Relaxed crystal structures

Mg2Ni2Ta2O9 (P-3c1), relaxed in r2SCAN+U:
{"group": "P-3c1", "cell": {"a": 5.119, "c": 14.125}, "sites": [["Ta", "4c", 0, 0, 0.3565], ["Mg", "4d", "1/3", "2/3", 0.0152], ["Ni", "4d", "1/3", "2/3", 0.314], ["O", "6f", 0.2907, 0, 0.25], ["O", "12g", 0.3452, 0.32, 0.084]]}

Mg8Ta4O17 (C2), no spin, relaxed in r2SCAN+U:
{"group": "C2", "cell": {"a": 8.959, "b": 5.182, "c": 13.838, "beta": 90.05}, "sites": [["Mg", "4c", 0.1665, 0, 0.0599], ["Mg", "4c", 0.1659, 0.0005, 0.27], ["Mg", "4c", 0.1658, 0.0009, 0.7644], ["Mg", "4c", 0.17, 0.9962, 0.5592], ["Ta", "4c", 0, 0.4957, 0.6056], ["Ta", "4c", 0.0001, 0.5005, 0.1088], ["O", "2a", 0, 0.2129, 0], ["O", "4c", 0.0145, 0.8328, 0.1663], ["O", "4c", 0.0153, 0.1527, 0.6593], ["O", "4c", 0.1444, 0.6438, 0.0001], ["O", "4c", 0.1457, 0.3432, 0.4989], ["O", "4c", 0.1584, 0.3131, 0.1679], ["O", "4c", 0.1587, 0.6893, 0.6612], ["O", "4c", 0.172, 0.6496, 0.3384], ["O", "4c", 0.1728, 0.3569, 0.8324]]}

Li2NiHfO4 (P4122), relaxed in r2SCAN+U:
{"group": "P4_122", "cell": {"a": 5.915, "c": 8.831}, "sites": [["Ni", "4a", 0, 0.2464, 0], ["Hf", "4b", 0.5, 0.7727, 0], ["Li", "4a", 0, 0.7703, 0], ["Li", "4b", 0.5, 0.2554, 0], ["O", "8d", 0.2508, 1.0054, 0.9889], ["O", "8d", 0.2536, 0.5094, 0.014]]}

Ni2AlTaO6 (R3), relaxed in r2SCAN+U:
{"group": "R3", "cell": {"a": 5.035, "c": 13.799}, "sites": [["Ni", "3a", 0, 0, 0.351], ["Ni", "3a", 0, 0, 0.6464], ["Al", "3a", 0, 0, 0.1454], ["Ta", "3a", 0, 0, 0.8487], ["O", "9b", 0.303, 0.0082, 0.2418], ["O", "9b", 0.6782, 0.9748, 0.7511]]}

Mg2Ni2Ta2O9 (P-3c1), relaxed in r2SCANh:
{"group": "P-3c1", "cell": {"a": 5.129, "c": 13.909}, "sites": [["Ta", "4c", 0, 0, 0.3581], ["Ni", "4d", "1/3", "2/3", 0.0119], ["Mg", "4d", "1/3", "2/3", 0.309], ["O", "6f", 0.2881, 0, 0.25], ["O", "12g", 0.3476, 0.3218, 0.0842]]}

Mg2Ni2Ta2O9 (Pbcn), relaxed in r2SCAN+U:
{"group": "Pbcn", "cell": {"a": 8.8, "b": 5.101, "c": 14.352}, "sites": [["Ta", "8d", 0.9766, 0.9969, 0.3549], ["Ni", "8d", 0.3359, -0.002, 0.312], ["Mg", "8d", 0.3361, -0.0032, 0.5017], ["O", "4c", 0, 0.2855, 0.25], ["O", "8d", 0.1475, 0.8515, 0.2491], ["O", "8d", 0.1652, 0.1702, 0.4037], ["O", "8d", 0.8336, 0.1616, 0.4273], ["O", "8d", 1.0065, 0.6653, 0.4139]]}

Mg2Ni2Ta2O9 (P3c1), relaxed in r2SCAN+U:
{"group": "P3c1", "cell": {"a": 5.131, "c": 14.049}, "sites": [["Ta", "2a", 0, 0, 0.357], ["Ta", "2a", 0, 0, 0.1428], ["Ni", "2b", "1/3", "2/3", 0.0119], ["Mg", "2b", "1/3", "2/3", 0.3084], ["Mg", "2c", "2/3", "1/3", 0.9847], ["Ni", "2c", "2/3", "1/3", 0.1854], ["O", "6d", 0.2897, 0.0009, 0.2499], ["O", "6d", 0.3455, 0.3219, 0.0839], ["O", "6d", 0.653, 0.6805, 0.9152]]}
